Relaxed structures: amorphous Ge28Te60Se12

A learned potential made each cell by melting and quenching, and DFT then relaxed it at 0 K.

A cell of the glass, with its volume free (28 Ge, 12 Se and 60 Te atoms), relaxed in r2SCAN+rVV10:
100
Lattice="15.0111 0 0 0 15.0111 0 0 0 15.0111" pbc="T T T"
Se 11.694 12.539 0.028
Ge 0.631 3.142 0.346
Te 12.484 7.513 0.418
Te 8.605 6.454 0.55
Ge 8.592 0.498 0.633
Ge 9.692 11.356 0.567
Ge 3.945 7.235 0.666
Se 1.715 10.912 0.688
Ge 14.256 11.28 0.742
Te 13.061 3.193 0.861
Te 1.381 7.288 1.175
Ge 5.35 13.743 1.164
Te 2.642 14.712 1.176
Se 4.78 5.157 1.543
Te 5.191 9.213 1.792
Te 10.87 5.616 1.928
Se 9.325 2.376 1.965
Te 8.517 13.242 2.075
Se 1.753 3.419 2.437
Ge 6.954 5.598 2.399
Te 10.269 9.596 2.377
Te 13.743 9.484 2.808
Te 14.529 13.356 2.878
Ge 2.007 12.116 2.953
Te 5.357 1.796 3.131
Ge 1.195 5.642 3.145
Ge 7.499 3.295 3.195
Te 13.742 6.125 3.897
Te 8.135 10.56 3.864
Ge 4.663 7.974 4.044
Te 11.707 1.766 4.139
Te 1.37 9.828 4.211
Te 5.244 12.112 4.367
Te 6.972 6.87 4.671
Te 13.055 11.901 4.746
Te 2.837 6.267 5.11
Te 8.242 14.631 5.449
Ge 5.918 0.806 5.486
Se 8.281 3.679 5.451
Se 10.329 7.822 5.637
Te 1.914 14.296 5.667
Ge 9.694 1.748 5.828
Te 4.081 9.979 5.78
Te 13.823 1.901 5.893
Ge 13.846 4.508 5.943
Ge 9.247 9.89 6.137
Ge 4.469 13.908 6.147
Te 13.066 13.86 6.786
Te 14.024 8.782 7.034
Te 5.616 2.826 7.143
Te 1.12 4.763 7.239
Se 10.686 11.351 7.251
Ge 11.759 7.607 7.536
Te 11.857 4.994 7.567
Se 7.482 9.694 7.659
Ge 0.468 13.638 7.772
Te 10.521 1.872 8.329
Te 1.65 11.418 8.346
Te 5.73 13.068 8.266
Ge 0.453 7.099 8.377
Te 3.446 1.693 8.501
Te 5.851 6.912 8.471
Te 8.01 5.291 8.838
Te 2.717 8.255 8.794
Ge 9.202 10.674 9.231
Te 9.152 14.732 9.292
Ge 5.045 0.083 9.756
Ge 14.239 3.91 9.812
Te 10.819 8.448 9.849
Te 0.238 0.141 9.93
Te 3.754 5.68 9.898
Te 7.205 1.727 10.3
Te 14.171 6.518 10.553
Te 5.572 10.123 10.865
Te 11.941 12.62 10.923
Te 0.802 10.841 10.962
Te 9.223 6.218 11.122
Ge 14.474 13.069 11.381
Te 12.497 2.786 11.53
Te 1.501 3.443 11.454
Te 5.168 3.559 11.599
Te 3.717 14.107 11.779
Se 7.719 13.067 11.869
Ge 5.513 12.264 12.328
Te 6.264 7.785 12.421
Ge 7.684 0.338 12.52
Ge 11.786 11.141 13.049
Te 7.234 4.76 13.099
Te 3.678 7.156 13.114
Se 11.687 6.284 13.261
Te 9.491 9.964 13.297
Te 10.021 0.869 13.479
Ge 12.994 4.324 13.506
Te 0.617 5.137 13.498
Te 13.897 9.63 13.469
Te 2.106 1.48 13.935
Te 14.61 13.743 13.906
Ge 2.213 12.845 14.209
Te 6.141 0.93 14.616
Se 5.191 11.777 14.625

A cell of the glass, with its volume free (28 Ge, 12 Se and 60 Te atoms), relaxed in r2SCAN+rVV10:
100
Lattice="15.0808 0 0 0 15.0808 0 0 0 15.0808" pbc="T T T"
Ge 1.231 1.322 0.121
Ge 10.205 3.024 0.486
Te 5.29 6.677 0.612
Te 7.851 13.723 0.783
Te 12.508 14.466 0.778
Te 2.925 3.072 1.102
Te 7.779 2.706 1.442
Ge 8.948 9.327 1.354
Te 3.693 13.571 1.443
Te 1.296 7.081 1.491
Te 3.57 8.633 1.826
Te 11.977 4.373 1.942
Te 10.344 11.445 1.95
Te 14.793 1.121 2.32
Te 9.851 7.084 2.43
Te 6.602 9.877 2.411
Ge 4.906 1.438 3.078
Ge 7.179 5.414 3.1
Te 1.408 10.886 3.092
Te 6.797 12.66 3.076
Ge 1.549 2.673 3.292
Se 10.687 1.294 3.563
Te 4.748 4.191 3.783
Ge 1.673 14.068 3.798
Ge 8.455 2.028 3.874
Ge 0.65 6.836 3.99
Te 13.224 12.434 3.965
Te 13.401 8.074 4.207
Te 15.001 4.383 4.617
Ge 14.669 10.271 4.778
Te 6.766 0.439 4.948
Te 2.935 1.203 4.995
Se 8.537 4.17 4.965
Te 3.447 12.191 5.107
Te 6.167 6.97 5.332
Te 10.904 12.842 5.481
Te 2.562 7.439 5.635
Ge 11.178 0.335 5.734
Te 14.874 13.762 5.966
Te 7.689 10.813 6.129
Ge 6.213 4.296 6.157
Te 13.381 1.448 6.621
Te 10.309 7.124 6.661
Te 11.843 3.826 6.81
Ge 7.925 8.285 6.753
Se 4.76 13.742 6.941
Se 0.088 10.283 7.119
Se 9.401 0.635 7.29
Te 1.068 3.6 7.34
Ge 2.11 11.529 7.285
Ge 1.976 6.05 7.804
Te 13.335 7.603 8.044
Ge 10.201 2.622 8.378
Te 1.693 13.969 8.417
Te 3.851 10.104 8.592
Te 7.807 11.773 8.693
Ge 9.131 6.226 8.831
Ge 5.257 12.293 8.816
Te 7.959 3.924 8.881
Te 4.294 5.942 8.991
Te 12.508 12.756 8.995
Se 7.491 7.942 9.077
Te 6.195 0.686 9.243
Te 0.507 7.125 9.647
Te 2.241 2.487 9.868
Ge 14.842 13.195 10.036
Ge 11.943 7.929 10.226
Se 10.36 9.691 10.207
Te 13.304 3.819 10.517
Te 8.436 0.044 10.697
Te 11.175 2.024 10.744
Se 10.597 6.037 10.686
Te 0.758 10.969 10.983
Te 4.793 13.623 11.021
Ge 3.664 4.483 11.101
Ge 11.732 11.427 11.082
Ge 0.036 2.198 11.386
Se 6.501 6.543 12.001
Te 5.585 2.892 12.113
Se 13.35 7.982 12.15
Te 14.564 14.827 12.064
Ge 13.656 10.353 12.239
Te 2.88 8.375 12.411
Te 3.845 11.47 12.737
Te 10.167 12.643 12.789
Te 2.168 5.72 12.902
Te 7.877 1.061 13.24
Ge 5.304 8.052 13.411
Te 6.342 10.434 13.355
Se 0.496 2.987 13.597
Te 9.374 4.596 13.604
Ge 6.497 4.855 13.758
Te 11.603 1.279 14.135
Se 9.311 8.788 14.108
Te 1.98 14.049 14.355
Te 5.575 14.873 14.68
Te 13.804 10.748 14.768
Te 12.807 5.952 14.939
Ge 11.63 12.163 14.885
Ge 10.283 6.762 14.953

A cell of the glass, with its volume free (28 Ge, 12 Se and 60 Te atoms), relaxed in r2SCAN+rVV10:
100
Lattice="14.9422 0 0 0 14.9422 0 0 0 14.9422" pbc="T T T"
Ge 12.335 0.848 0.108
Te 6.645 3.779 0.072
Ge 10.598 4.946 0.434
Se 9.342 6.933 0.523
Te 3.683 1.255 0.659
Te 1.62 10.862 0.754
Te 9.117 2.829 0.868
Te 12.254 10.596 0.898
Te 1.993 5.217 1.098
Te 10.453 14.272 1.081
Te 12.738 4.93 2.026
Te 2.922 13.905 1.97
Ge 12.834 2.303 2.081
Ge 0.382 14.59 2.089
Ge 14.427 10.804 2.298
Te 6.91 12.975 2.295
Te 6.574 7.93 2.686
Se 0.163 1.929 2.792
Ge 4.716 1.908 2.985
Te 5.689 4.347 3.017
Te 7.044 0.659 3.196
Te 4.451 9.921 3.358
Se 14.25 8.857 3.679
Te 14.204 12.983 3.794
Se 11.48 1.548 3.905
Te 3.09 7.337 3.857
Te 9.432 9.989 4.061
Te 9.074 5.011 4.259
Te 1.016 5.266 4.497
Ge 7.7 11.965 4.603
Se 2.257 11.158 4.699
Te 2.988 1.304 4.875
Ge 1.374 9.017 4.857
Ge 8.909 2.498 5.199
Te 11.127 13.413 5.28
Ge 12.81 3.126 5.397
Te 7.511 8.153 5.446
Ge 5.017 4.451 5.608
Ge 2.669 3.716 5.789
Te 11.522 10.73 5.839
Te 5.67 10.776 5.887
Te 4.93 13.56 5.915
Te 12.179 7.029 6.046
Se 14.365 1.338 6.254
Te 8.592 13.571 6.438
Ge 10.219 5.405 6.516
Te 5.186 6.757 6.892
Se 1.333 8.203 7.134
Te 6.609 2.95 7.191
Te 10.741 2.94 7.286
Se 14.219 11.651 7.587
Te 2.651 13.791 7.62
Se 2.305 3.348 8.125
Ge 14.724 5.969 8.202
Ge 0.247 2.152 8.281
Ge 0.939 10.169 8.441
Ge 6.749 5.254 8.485
Te 8.994 6.615 8.475
Te 12.683 7.692 8.668
Te 3.215 11.383 8.979
Te 12.668 14.602 9.15
Te 10.406 10.899 9.277
Te 13.386 3.598 9.576
Ge 12.82 11.981 9.565
Te 0.415 -0.001 9.833
Te 4.284 0.728 9.987
Te 8.88 0.569 10.057
Se 1.253 6.245 10.261
Se 0.199 9.374 10.501
Te 6.614 12.205 10.536
Te 5.143 5.13 10.612
Te 3.84 8.644 10.718
Te 8.605 3.148 11.123
Te 10.582 5.309 11.108
Ge 0.225 4.493 11.346
Te 7.883 8.291 11.419
Te 5.609 2.623 11.723
Ge 5.881 9.957 11.663
Ge 9.913 9.98 11.716
Te 10.57 14.09 11.682
Ge 2.046 10.432 11.809
Te 13.629 12.296 12.092
Te 3.245 14.34 12.14
Te 11.872 8.31 12.309
Te 1.805 2.915 12.661
Ge 5.461 13.063 12.711
Te 12.098 2.017 12.751
Ge 11.772 4.53 13.258
Se 14.013 5.563 13.257
Ge 13.339 10.079 13.531
Te 3.655 5.315 13.768
Ge 7.623 6.169 13.785
Ge 9.181 13.581 13.825
Te 0.694 8.834 14.035
Te 5.083 10.811 14.02
Te 9.128 10.977 14.031
Te 6.881 14.817 14.005
Te 14.552 14.499 14.568
Te 5.364 7.531 14.737
Ge 0.116 3.683 14.823

A cell of the glass, with its volume free (28 Ge, 12 Se and 60 Te atoms), relaxed in r2SCAN+rVV10:
100
Lattice="14.932 0 0 0 14.932 0 0 0 14.932" pbc="T T T"
Te 7.994 9.417 0.174
Te 2.893 0.582 0.522
Te 6.134 4.596 0.571
Se 11.127 11.892 0.571
Ge 14.541 7.34 0.736
Ge 12.702 3.854 0.863
Te 3.196 4.702 0.923
Ge 9.151 4.856 0.86
Ge 10.483 0.644 1.123
Ge 0.362 0.722 1.212
Se 1.328 8.959 1.239
Te 0.091 13.014 1.336
Se 12.459 8.341 1.406
Te 4.341 11.958 1.545
Te 7.978 14.855 2.01
Te 14.743 5.093 2.062
Te 5.26 8.749 2.216
Ge 12.703 12.369 2.304
Te 10.639 3.104 2.47
Ge 6.419 6.397 2.515
Ge 3.275 2.436 2.636
Te 8.996 6.893 2.614
Ge 2.824 7.822 3.064
Te 0.585 2.078 3.394
Te 6.834 2.621 3.39
Te 11.715 14.523 3.472
Te 8.918 11.159 3.643
Te 13.282 10.341 3.845
Ge 3.13 11.743 3.881
Te 1.245 13.522 4.544
Te 5.837 5.03 4.671
Se 2.51 9.647 4.749
Te 5.458 12.831 4.679
Te 12.017 6.581 4.915
Te 12.962 3.958 5.12
Te 2.592 4.72 5.188
Te 9.804 13.32 5.216
Ge 7.147 10.907 5.538
Te 14.556 7.603 5.71
Te 7.178 1.41 5.876
Te 6.287 8.504 6.077
Te 14.079 11.777 6.113
Ge 0.174 5.031 6.229
Te 8.877 7.566 6.321
Te 4.737 0.275 6.415
Te 3.023 6.836 7.028
Te 10.819 2.694 7.191
Te 1.628 14.018 7.333
Te 12.062 10.134 7.413
Te 0.452 1.624 7.655
Se 4.102 11.271 7.665
Te 8.34 11.853 7.658
Te 3.864 2.861 8.096
Ge 12.798 1.317 8.334
Ge 13.275 7.702 8.286
Te 6.795 5.196 8.483
Se 11.96 14.059 8.549
Se 9.484 8.248 8.694
Te 14.884 4.689 8.833
Ge 2.595 5.099 9.03
Ge 6.02 11.681 8.952
Te 9.052 1.686 9.137
Ge 3.745 9.236 9.142
Te 0.595 8.608 9.633
Ge 8.757 6.241 9.844
Te 6.41 9.247 10.045
Ge 12.296 10.722 9.984
Se 10.894 5.258 10.092
Te 14.677 11.89 10.197
Ge 3.816 2.024 10.571
Te 6.217 13.661 10.639
Te 12.948 2.288 10.785
Ge 10.473 3.049 10.806
Se 12.017 8.372 10.816
Ge 5.819 5.071 10.91
Ge 11.433 14.377 10.946
Te 10.318 11.918 11.063
Te 3.624 14.428 11.118
Se 3.194 10.64 11.209
Te 3.526 6.31 11.319
Se 5.839 2.777 11.645
Ge 14.167 8.533 11.882
Te 13.956 13.913 11.884
Te 1.744 2.67 12.025
Te 7.687 6.288 12.249
Ge 5.225 9.977 12.289
Te 8.918 0.037 12.758
Te 14.839 6.429 13.232
Te 9.963 8.795 13.237
Se 13.868 10.516 13.247
Te 9.864 2.64 13.324
Ge 2.058 9.239 13.669
Te 6.87 11.513 13.662
Te 4.532 7.918 13.767
Ge 3.687 2.717 13.918
Te 11.337 5.424 14.208
Te 2.798 11.805 14.202
Te 6.745 0.511 14.532
Te 13.595 1.732 14.461
Ge 11.975 9.856 14.553

A cell of the glass, with its volume free (28 Ge, 12 Se and 60 Te atoms), relaxed in r2SCAN+rVV10:
100
Lattice="14.9963 0 0 0 14.9963 0 0 0 14.9963" pbc="T T T"
Te 8.152 7.045 0.024
Te 3.582 10.55 0.026
Ge 2.803 8.053 0.186
Ge 4.52 14.843 0.535
Te 11.7 11.187 0.584
Ge 0.777 0.799 0.747
Te 7.514 11.704 0.814
Te 13.004 3.018 0.952
Ge 11.555 8.626 1.117
Te 9.276 3.989 1.358
Te 2.36 13.767 1.602
Te 10.659 14.818 1.605
Te 2.252 3.874 2.011
Te 5.672 1.6 2.122
Te 9.135 8.409 2.155
Te 6.013 5.625 2.349
Te 14.373 12.117 2.338
Ge 11.023 2.43 2.71
Te 13.617 8.251 2.747
Te 2.772 8.079 2.855
Ge 5.475 9.005 2.87
Te 14.404 1.16 3.114
Ge 12.781 14.14 3.07
Te 4.908 11.674 3.338
Te 0.062 4.729 3.409
Ge 3.626 5.602 3.413
Te 7.212 0.06 3.818
Te 7.667 4.014 3.961
Se 11.288 5.141 4.339
Te 13.25 10.898 4.543
Ge 9.048 6.291 4.75
Te 3.347 1.469 4.847
Ge 12.528 7.044 4.843
Te 2.373 12.481 5.143
Te 6.075 8.069 5.325
Te 10.043 1.711 5.546
Te 12.237 13.445 5.502
Se 11.032 8.748 5.615
Te 8.617 11.702 5.551
Ge 6.053 11.942 5.67
Ge 5.603 0.646 5.801
Ge 1.037 4.774 5.802
Se 3.315 5.504 5.779
Te 14.48 6.782 6.63
Te 2.583 10.126 6.587
Te 12.564 1.954 6.654
Ge 5.196 9.982 6.811
Te 0.779 13.897 7.1
Te 6.314 2.772 7.175
Se 5.514 13.742 7.216
Ge 2.296 1.19 7.28
Se 8.581 6.008 7.27
Se 0.724 3.084 7.47
Ge 9.777 8.025 7.572
Ge 8.625 1.746 7.81
Ge 8.737 10.318 7.804
Te 12.092 4.426 7.865
Te 14.505 10.385 8.557
Te 2.106 6.988 9.016
Te 6.466 10.043 9.09
Te 10.561 11.696 9.066
Ge 2.493 13.032 9.071
Te 9.805 3.645 9.375
Te 11.274 7.513 9.611
Te 8.5 14.856 9.664
Ge 12.304 9.899 9.797
Te 2.573 0.607 10.001
Te 3.85 5.066 10.018
Ge 0.335 12.234 10.287
Te 5.918 0.686 10.437
Te 13.435 3.178 10.499
Te 11.154 1.479 10.575
Te 14.83 6.48 10.584
Se 13.588 13.954 10.641
Te 6.512 3.272 11.236
Te 3.626 9.094 11.206
Se 7.125 6.962 11.602
Ge 4.745 6.817 11.761
Te 5.783 12.514 12.062
Se 9.069 10.023 12.257
Te 12.606 10.265 12.382
Ge 14.831 14.905 12.431
Te 0.28 10.834 12.534
Te 2.287 14.082 12.589
Se 14.499 2.248 12.711
Te 10.153 13.646 12.823
Te 0.799 5.679 12.971
Ge 5.198 10.154 13.028
Ge 7.307 8.752 13.234
Te 3.88 1.585 13.66
Te 8.238 0.421 13.891
Te 11.983 7.174 13.901
Te 6.318 3.138 14.041
Te 11.241 4.43 14.094
Ge 9.494 11.466 14.133
Te 4.382 6.149 14.31
Ge 11.977 0.846 14.379
Ge 6.397 13.58 14.385
Se 0.521 7.65 14.574
Se 13.954 14.252 14.638

A cell of the glass, with its volume free (28 Ge, 12 Se and 60 Te atoms), relaxed in r2SCAN+rVV10:
100
Lattice="15.1023 0 0 0 15.1023 0 0 0 15.1023" pbc="T T T"
Te 0.001 12.529 0.184
Se 12.455 9.324 0.308
Se 8.874 7.897 0.523
Ge 12.562 11.681 0.522
Te 9.84 0.592 0.685
Ge 0.517 1.043 1.169
Te 2.763 14.874 1.32
Ge 14.546 9.128 1.402
Ge 7.514 6.206 1.51
Ge 9.345 13.287 1.596
Se 0.833 3.352 1.666
Te 0.185 6.701 1.975
Te 3.817 5.036 2.176
Te 5.33 7.298 2.466
Se 14.203 14.918 2.557
Ge 1.204 13.151 2.771
Te 11.274 5.16 2.924
Te 3.307 11.04 2.877
Te 11.543 12.501 2.854
Te 7.639 10.404 2.977
Te 12.036 2.506 3.073
Te 6.557 1.837 3.215
Te 7.252 13.133 3.187
Se 14.547 10.393 3.402
Te 8.604 5.182 3.628
Se 10.827 8.56 3.577
Ge 4.795 3.624 4.15
Ge 1.247 8.799 4.13
Ge 4.191 0.129 4.417
Ge 9.933 10.633 4.494
Te 2.736 2.337 4.989
Te 14.331 6.901 5.004
Ge 3.129 11.665 5.354
Te 9.696 14.669 5.433
Ge 12.194 8.274 5.463
Ge 7.599 1.17 5.572
Te 13.032 2.385 5.635
Te 1.929 13.947 5.633
Te 5.983 5.216 5.902
Te 5.18 8.751 5.876
Te 12.757 10.673 6.378
Se 1.491 10.144 6.456
Te 1.942 6.024 6.602
Ge 10.804 1.556 6.737
Te 8.818 3.248 6.677
Te 5.31 11.398 6.706
Te 5.605 0.147 6.828
Te 10.823 6.912 7.221
Ge 2.963 8.34 7.213
Te 13.934 14.067 7.196
Te 9.073 9.002 7.413
Te 4.177 5.075 8.001
Ge 11.049 10.474 8.351
Te 0.625 3.042 8.635
Te 0.206 12.326 8.944
Se 10.142 12.606 8.931
Te 13.591 4.645 9.042
Te 14.485 8.715 9.104
Ge 12.112 13.962 9.105
Te 11.347 1.321 9.328
Se 5.652 8.193 9.717
Ge 3.276 8.35 9.7
Te 3.665 1.804 9.768
Te 7.84 1.082 9.944
Ge 2.301 14.505 9.86
Te 9.362 5.431 10.025
Se 15.052 0.987 10.107
Te 5.179 13.249 10.079
Te 12.142 9.343 10.446
Ge 14.812 6.5 10.458
Te 2.32 6.15 10.772
Ge 5.545 0.6 11.064
Te 2.377 10.382 11.098
Te 13.679 13.12 11.078
Ge 8.144 3.371 11.157
Te 5.706 4.306 11.459
Ge 6.113 9.363 11.717
Te 8.731 9.403 11.793
Ge 4.684 11.381 11.859
Ge 8.849 6.822 12.195
Se 2.098 14.142 12.315
Ge 0.87 1.057 12.368
Te 13.504 6.817 12.693
Te 2.425 3.054 12.848
Te 10.183 0.288 13.031
Te 9.847 3.05 13.118
Ge 6.647 6.043 13.144
Te 13.448 4.105 13.368
Te 11.07 12.301 13.542
Te 5.541 0.976 13.623
Te 5.14 8.059 13.738
Te 6.764 13.658 14.033
Te 14.042 0.925 14.112
Te 10.472 6.463 14.24
Te 4.57 11.987 14.37
Ge 0.736 4.167 14.498
Te 1.798 6.537 14.707
Te 1.066 10.038 14.663
Se 6.954 4.583 14.992
Te 8.975 11.239 15.084
